Relaxed crystal structures

LuYO3 (P63cm), relaxed in r2SCAN:
{"group": "P6_3cm", "cell": {"a": 6.308, "c": 12.557}, "sites": [["Y", "2a", 0, 0, 0.272], ["Y", "4b", "1/3", "2/3", 0.2385], ["Lu", "6c", 0.3332, 0, 0.0027], ["O", "6c", 0.3072, 0, 0.1748], ["O", "6c", 0.6387, 0, 0.3319], ["O", "2a", 0, 0, 0.4719], ["O", "4b", "1/3", "2/3", 0.0269]]}

Lu5Y6CuO18 (Cm), relaxed in r2SCAN:
{"group": "Cm", "cell": {"a": 6.277, "b": 10.889, "c": 12.323, "beta": 90.45}, "sites": [["Lu", "2a", 0, 0, 0], ["Lu", "4b", 0.0036, 0.3343, 0.9988], ["Lu", "4b", 0.1666, 0.1661, 0.4997], ["Y", "2a", 0.3297, 0, 0.7661], ["Y", "2a", 0.3392, 0, 0.2761], ["Y", "4b", 0.3322, 0.3334, 0.7275], ["Y", "4b", 0.3404, 0.3312, 0.2395], ["Cu", "2a", 0.6669, 0, 0.5016], ["O", "2a", 0.0204, 0, 0.1759], ["O", "2a", 0.3313, 0, 0.9685], ["O", "2a", 0.3438, 0, 0.47], ["O", "2a", 0.6344, 0, 0.652], ["O", "2a", 0.7029, 0, 0.3512], ["O", "2a", 0.9641, 0, 0.8258], ["O", "4b", 0.0186, 0.3242, 0.825], ["O", "4b", 0.1596, 0.1798, 0.3274], ["O", "4b", 0.1785, 0.1536, 0.6729], ["O", "4b", 0.3286, 0.337, 0.5252], ["O", "4b", 0.3381, 0.3314, 0.0247], ["O", "4b", 0.4953, 0.1502, 0.1747]]}

Lu5Y6AgO18 (Cm), relaxed in r2SCAN:
{"group": "Cm", "cell": {"a": 6.319, "b": 10.953, "c": 12.394, "beta": 90}, "sites": [["Ag", "2a", 0, 0, 0], ["Lu", "2a", 0.3343, 0, 0.4991], ["Lu", "4b", 0.004, 0.3333, 0.9993], ["Lu", "4b", 0.3379, 0.3341, 0.4981], ["Y", "2a", 0.665, 0, 0.2675], ["Y", "2a", 0.6656, 0, 0.7718], ["Y", "4b", 0.1719, 0.1698, 0.7363], ["Y", "4b", 0.173, 0.1687, 0.2293], ["O", "2a", 0.0328, 0, 0.839], ["O", "2a", 0.3012, 0, 0.3264], ["O", "2a", 0.3543, 0, 0.6739], ["O", "2a", 0.661, 0, 0.9632], ["O", "2a", 0.6663, 0, 0.4682], ["O", "2a", 0.9732, 0, 0.161], ["O", "4b", 0.0182, 0.3481, 0.1734], ["O", "4b", 0.1717, 0.1684, 0.524], ["O", "4b", 0.1753, 0.1713, 0.0303], ["O", "4b", 0.3258, 0.3494, 0.6727], ["O", "4b", 0.3552, 0.3226, 0.3256], ["O", "4b", 0.4882, 0.1819, 0.8263]]}

Lu6Y5AgO18 (P-1), relaxed in r2SCAN:
{"group": "P-1", "cell": {"a": 6.192, "b": 6.275, "c": 12.592, "alpha": 90.28, "beta": 90.81, "gamma": 118.17}, "sites": [["Ag", "1a", 0, 0, 0], ["Lu", "2i", 0.0117, 0.6688, 0.7506], ["Lu", "2i", 0.3153, 0.0005, 0.2491], ["Lu", "2i", 0.3505, 0.3378, 0.7459], ["Y", "1b", 0, 0, 0.5], ["Y", "2i", 0.3346, 0.668, 0.5186], ["Y", "2i", 0.3402, 0.6607, 0.0197], ["O", "2i", 0.0153, 0.7029, 0.927], ["O", "2i", 0.0247, 0.0079, 0.739], ["O", "2i", 0.0295, 0.35, 0.4195], ["O", "2i", 0.3113, 0.6675, 0.2183], ["O", "2i", 0.3159, 0.9682, 0.4198], ["O", "2i", 0.3232, 0.0327, 0.0722], ["O", "2i", 0.3495, 0.677, 0.7197], ["O", "2i", 0.3502, 0.3225, 0.5748], ["O", "2i", 0.3566, 0.4, 0.9097]]}

Pb2Lu11Y11O36 (Pm), relaxed in r2SCAN:
{"group": "Pm", "cell": {"a": 6.34, "b": 10.985, "c": 12.609, "beta": 90.03}, "sites": [["Pb", "1a", 0.3361, 0, 0.0005], ["Pb", "1b", 0.5017, 0.5, 0.2657], ["Y", "1a", -0.0088, 0, 0.272], ["Y", "1a", -0.0117, 0, 0.7674], ["Y", "1b", 0.5002, 0.5, 0.7683], ["Y", "2c", 0.0008, 0.3329, 0.243], ["Y", "2c", 0.5044, 0.169, 0.24], ["Y", "2c", -0.0001, 0.3331, 0.7386], ["Y", "2c", 0.5014, 0.1709, 0.7343], ["Lu", "1b", 0.8316, 0.5, -0.0021], ["Lu", "2c", 0.8364, 0.1671, -0.0004], ["Lu", "2c", 0.3298, 0.3334, -0.001], ["Lu", "1a", 0.6591, 0, 0.5009], ["Lu", "1b", 0.1688, 0.5, 0.5061], ["Lu", "2c", 0.6698, 0.3332, 0.5029], ["Lu", "2c", 0.1636, 0.1657, 0.5034], ["O", "1a", 0.3071, 0, 0.1646], ["O", "1b", 0.8324, 0.5, 0.1681], ["O", "2c", 0.8493, 0.1528, 0.1705], ["O", "2c", 0.333, 0.3339, 0.1704], ["O", "1a", 0.6838, 0, 0.6734], ["O", "1b", 0.1877, 0.5, 0.6785], ["O", "2c", 0.6559, 0.3434, 0.6755], ["O", "2c", 0.1551, 0.1502, 0.6757], ["O", "1a", 0.6361, 0, 0.3289], ["O", "1b", 0.1004, 0.5, 0.3407], ["O", "2c", 0.6982, 0.2975, 0.3373], ["O", "2c", 0.1852, 0.1729, 0.332], ["O", "1a", 0.3624, 0, 0.8373], ["O", "1b", 0.854, 0.5, 0.8274], ["O", "2c", 0.8166, 0.1767, 0.8289], ["O", "2c", 0.3231, 0.319, 0.8288], ["O", "1a", -0.0089, 0, 0.4739], ["O", "1b", 0.5028, 0.5, 0.4889], ["O", "1a", 0.0007, 0, 0.9676], ["O", "1b", 0.4958, 0.5, 0.973], ["O", "2c", -0.0022, 0.3332, 0.0117], ["O", "2c", 0.5039, 0.1682, 0.0224], ["O", "2c", 0.0038, 0.3321, 0.5325], ["O", "2c", 0.4965, 0.1676, 0.5292]]}

PbLu5Y6O18 (Pm), relaxed in r2SCAN:
{"group": "Pm", "cell": {"a": 6.349, "b": 10.997, "c": 12.569, "beta": 89.49}, "sites": [["Pb", "1a", 0.3354, 0, 0.0018], ["Y", "1b", 0.5093, 0.5, 0.2718], ["Y", "1a", -0.0088, 0, 0.2721], ["Y", "1a", -0.0124, 0, 0.7676], ["Y", "1b", 0.4966, 0.5, 0.7697], ["Y", "2c", 0.0097, 0.3331, 0.2355], ["Y", "2c", 0.5077, 0.1709, 0.2394], ["Y", "2c", -0.0012, 0.3336, 0.7345], ["Y", "2c", 0.4979, 0.1709, 0.7352], ["Pb", "1b", 0.827, 0.5, 0.001], ["Lu", "2c", 0.8381, 0.1658, 0.0024], ["Lu", "2c", 0.3332, 0.3314, 0.0001], ["Lu", "1a", 0.6626, 0, 0.5014], ["Lu", "1b", 0.1727, 0.5, 0.5009], ["Lu", "2c", 0.6702, 0.3328, 0.501], ["Lu", "2c", 0.1664, 0.1657, 0.5003], ["O", "1a", 0.3046, 0, 0.1665], ["O", "1b", 0.8233, 0.5, 0.1893], ["O", "2c", 0.8448, 0.1495, 0.175], ["O", "2c", 0.3631, 0.3473, 0.1738], ["O", "1a", 0.6838, 0, 0.6744], ["O", "1b", 0.1991, 0.5, 0.6721], ["O", "2c", 0.6485, 0.3423, 0.6725], ["O", "2c", 0.1534, 0.1481, 0.6722], ["O", "1a", 0.6328, 0, 0.3308], ["O", "1b", 0.1529, 0.5, 0.3315], ["O", "2c", 0.6871, 0.3146, 0.3319], ["O", "2c", 0.1842, 0.177, 0.3289], ["O", "1a", 0.3609, 0, 0.8377], ["O", "1b", 0.8557, 0.5, 0.8121], ["O", "2c", 0.8158, 0.1806, 0.8307], ["O", "2c", 0.3108, 0.3116, 0.8286], ["O", "1a", -0.0054, 0, 0.4701], ["O", "1b", 0.5082, 0.5, 0.4711], ["O", "1a", 0, 0, 0.9678], ["O", "1b", 0.4557, 0.5, 0.9563], ["O", "2c", 0.0155, 0.3191, 0.0383], ["O", "2c", 0.5058, 0.1659, 0.0277], ["O", "2c", 0.0037, 0.3333, 0.5269], ["O", "2c", 0.4986, 0.1672, 0.5242]]}

PbLu6Y5O18 (Pm), relaxed in r2SCAN:
{"group": "Pm", "cell": {"a": 6.318, "b": 10.961, "c": 12.678, "beta": 90.07}, "sites": [["Lu", "1a", 0.3361, 0, 0.0005], ["Pb", "1b", 0.4985, 0.5, 0.2699], ["Pb", "1a", 0.0021, 0, 0.2647], ["Y", "1a", -0.0004, 0, 0.7708], ["Y", "1b", 0.4997, 0.5, 0.7711], ["Y", "2c", -0.0042, 0.3348, 0.2453], ["Y", "2c", 0.5028, 0.1659, 0.2394], ["Y", "2c", -0.001, 0.3335, 0.742], ["Y", "2c", 0.5005, 0.167, 0.7401], ["Lu", "1b", 0.833, 0.5, 0.0014], ["Lu", "2c", 0.835, 0.1657, -0.0008], ["Lu", "2c", 0.3314, 0.3317, 0.004], ["Lu", "1a", 0.6647, 0, 0.5065], ["Lu", "1b", 0.1678, 0.5, 0.5089], ["Lu", "2c", 0.6684, 0.3325, 0.5053], ["Lu", "2c", 0.1633, 0.165, 0.5098], ["O", "1a", 0.3066, 0, 0.1745], ["O", "1b", 0.8332, 0.5, 0.1718], ["O", "2c", 0.8535, 0.1482, 0.1719], ["O", "2c", 0.3279, 0.3295, 0.1765], ["O", "1a", 0.6869, 0, 0.6769], ["O", "1b", 0.1864, 0.5, 0.6803], ["O", "2c", 0.6557, 0.3436, 0.6772], ["O", "2c", 0.1561, 0.156, 0.6797], ["O", "1a", 0.6638, 0, 0.3316], ["O", "1b", 0.1014, 0.5, 0.3427], ["O", "2c", 0.6925, 0.298, 0.3379], ["O", "2c", 0.1736, 0.1619, 0.3355], ["O", "1a", 0.3613, 0, 0.8333], ["O", "1b", 0.8521, 0.5, 0.8322], ["O", "2c", 0.8197, 0.1776, 0.8317], ["O", "2c", 0.324, 0.3211, 0.8347], ["O", "1a", -0.0042, 0, 0.4975], ["O", "1b", 0.5019, 0.5, 0.4891], ["O", "1a", 0.0039, 0, 0.9716], ["O", "1b", 0.4963, 0.5, 0.9828], ["O", "2c", -0.0032, 0.332, 0.0187], ["O", "2c", 0.5038, 0.1655, 0.0274], ["O", "2c", 0.0025, 0.3325, 0.5315], ["O", "2c", 0.4968, 0.1664, 0.5293]]}

Lu11Y11Ag2O36 (P1), relaxed in r2SCAN:
{"group": "P1", "cell": {"a": 12.488, "b": 6.304, "c": 12.481, "alpha": 90.14, "beta": 90.23, "gamma": 118.97}, "sites": [["Ag", "1a", 0.0004, -0.0008, -0.0001], ["Ag", "1a", 0.4937, 0.6593, 0.7503], ["Lu", "1a", 0.0004, 0.6693, 0.7507], ["Lu", "1a", 0.497, 0.336, 0.2525], ["Lu", "1a", 0.9978, 0.3284, 0.2492], ["Lu", "1a", 0.1606, 0.0002, 0.2486], ["Lu", "1a", 0.6634, -0.0028, 0.2528], ["Lu", "1a", 0.3363, -0.0101, 0.7528], ["Lu", "1a", 0.8368, -0.0001, 0.7498], ["Lu", "1a", 0.1731, 0.339, 0.7454], ["Lu", "1a", 0.6684, 0.332, 0.7517], ["Lu", "1a", 0.3309, 0.6698, 0.2516], ["Lu", "1a", 0.8284, 0.6584, 0.2543], ["Y", "1a", 0.4981, 0.0038, 0.0157], ["Y", "1a", -0.0001, 0.0001, 0.5055], ["Y", "1a", 0.5005, 0.0032, 0.5198], ["Y", "1a", 0.1672, 0.6682, 0.5177], ["Y", "1a", 0.6686, 0.6648, 0.5226], ["Y", "1a", 0.33, 0.3251, 0.4817], ["Y", "1a", 0.8331, 0.3326, 0.4819], ["Y", "1a", 0.1687, 0.6699, 0.0147], ["Y", "1a", 0.6681, 0.6507, 0.0193], ["Y", "1a", 0.3307, 0.3427, 0.9747], ["Y", "1a", 0.828, 0.3172, 0.9844], ["O", "1a", 0.0071, 0.7041, 0.9287], ["O", "1a", 0.5114, 0.6932, 0.9103], ["O", "1a", 0.4852, 0.337, 0.0781], ["O", "1a", 0.9909, 0.2961, 0.0712], ["O", "1a", 0.0072, 0.008, 0.7308], ["O", "1a", 0.5053, 0.0064, 0.7213], ["O", "1a", 0.4966, 1.0029, 0.2274], ["O", "1a", 0.9912, 0.9903, 0.2562], ["O", "1a", 0.0171, 0.3473, 0.4194], ["O", "1a", 0.5121, 0.3378, 0.425], ["O", "1a", 0.4819, 0.6333, 0.5901], ["O", "1a", 0.9845, 0.6453, 0.5791], ["O", "1a", 0.1616, 0.6685, 0.2159], ["O", "1a", 0.6617, 0.6644, 0.2292], ["O", "1a", 0.3342, 0.3168, 0.7815], ["O", "1a", 0.8383, 0.3325, 0.7882], ["O", "1a", 0.1572, 0.9695, 0.4199], ["O", "1a", 0.648, 0.9606, 0.4245], ["O", "1a", 0.333, 0.0259, 0.5799], ["O", "1a", 0.8393, 0.032, 0.5782], ["O", "1a", 0.161, 0.0441, 0.0729], ["O", "1a", 0.6749, 0.0052, 0.0763], ["O", "1a", 0.3291, 0.9775, 0.9269], ["O", "1a", 0.8406, 0.9495, 0.9249], ["O", "1a", 0.1663, 0.67, 0.7195], ["O", "1a", 0.6781, 0.6696, 0.7211], ["O", "1a", 0.3268, 0.3303, 0.2786], ["O", "1a", 0.8303, 0.322, 0.284], ["O", "1a", 0.1769, 0.3291, 0.5728], ["O", "1a", 0.6801, 0.3266, 0.579], ["O", "1a", 0.336, 0.6946, 0.4233], ["O", "1a", 0.826, 0.6798, 0.4264], ["O", "1a", 0.1776, 0.4047, 0.9105], ["O", "1a", 0.6493, 0.3211, 0.9223], ["O", "1a", 0.3396, 0.6498, 0.0796], ["O", "1a", 0.8116, 0.5766, 0.089]]}

PbLu5Y6O18 (P1), relaxed in r2SCAN:
{"group": "P1", "cell": {"a": 6.347, "b": 10.976, "c": 12.579, "alpha": 89.62, "beta": 90.29, "gamma": 90.03}, "sites": [["Pb", "1a", 0.346, 0, 0.0005], ["Pb", "1a", 0.8384, 0.1552, 0.0038], ["Lu", "1a", 0.8264, 0.4994, 0.0034], ["Lu", "1a", 0.8372, 0.8269, -0.0009], ["Lu", "1a", 0.3237, 0.338, 0.0034], ["Lu", "1a", 0.3289, 0.6666, 0.0011], ["Lu", "1a", 0.6638, -0.0001, 0.5004], ["Lu", "1a", 0.1678, 0.501, 0.5026], ["Lu", "1a", 0.6688, 0.3358, 0.5016], ["Lu", "1a", 0.667, 0.6673, 0.5015], ["Lu", "1a", 0.1689, 0.1665, 0.5014], ["Lu", "1a", 0.1655, 0.8338, 0.5017], ["Y", "1a", 0.993, 0.001, 0.2729], ["Y", "1a", 0.9957, -0.002, 0.7657], ["Y", "1a", 0.499, 0.5024, 0.272], ["Y", "1a", 0.5008, 0.4992, 0.7718], ["Y", "1a", -0.0014, 0.337, 0.2379], ["Y", "1a", 0.0004, 0.6681, 0.2378], ["Y", "1a", 0.4993, 0.1732, 0.2395], ["Y", "1a", 0.502, 0.8314, 0.2378], ["Y", "1a", 0.0039, 0.332, 0.7368], ["Y", "1a", -0.0001, 0.6644, 0.738], ["Y", "1a", 0.5087, 0.1701, 0.7339], ["Y", "1a", 0.5039, 0.8283, 0.735], ["O", "1a", 0.3017, -0.003, 0.168], ["O", "1a", 0.8032, 0.5046, 0.1759], ["O", "1a", 0.8427, 0.1591, 0.1903], ["O", "1a", 0.8474, 0.849, 0.1718], ["O", "1a", 0.3456, 0.3525, 0.1766], ["O", "1a", 0.3438, 0.6559, 0.1742], ["O", "1a", 0.691, -0.0035, 0.6716], ["O", "1a", 0.1938, 0.5002, 0.6745], ["O", "1a", 0.6538, 0.35, 0.6728], ["O", "1a", 0.6532, 0.6516, 0.6731], ["O", "1a", 0.1642, 0.1493, 0.6729], ["O", "1a", 0.1558, 0.8471, 0.6746], ["O", "1a", 0.632, -0.0026, 0.3301], ["O", "1a", 0.1365, 0.5032, 0.3325], ["O", "1a", 0.6771, 0.3253, 0.3322], ["O", "1a", 0.682, 0.6838, 0.3311], ["O", "1a", 0.1868, 0.1786, 0.3312], ["O", "1a", 0.1816, 0.8215, 0.3313], ["O", "1a", 0.3935, 0.003, 0.8357], ["O", "1a", 0.8625, 0.4975, 0.8319], ["O", "1a", 0.8276, 0.1784, 0.8164], ["O", "1a", 0.8107, 0.8123, 0.8284], ["O", "1a", 0.3227, 0.3179, 0.8317], ["O", "1a", 0.3187, 0.6806, 0.8303], ["O", "1a", -0.0035, 0.0007, 0.471], ["O", "1a", 0.4992, 0.5021, 0.4715], ["O", "1a", 0.0352, 0.9696, 0.9524], ["O", "1a", 0.4953, 0.5022, 0.9707], ["O", "1a", -0.0008, 0.3409, 0.0349], ["O", "1a", -0.0012, 0.6629, 0.0264], ["O", "1a", 0.4754, 0.1728, 0.0397], ["O", "1a", 0.5041, 0.8296, 0.0284], ["O", "1a", 0.0029, 0.3326, 0.5264], ["O", "1a", 0.0001, 0.6674, 0.527], ["O", "1a", 0.5042, 0.1685, 0.525], ["O", "1a", 0.4981, 0.8324, 0.5261]]}
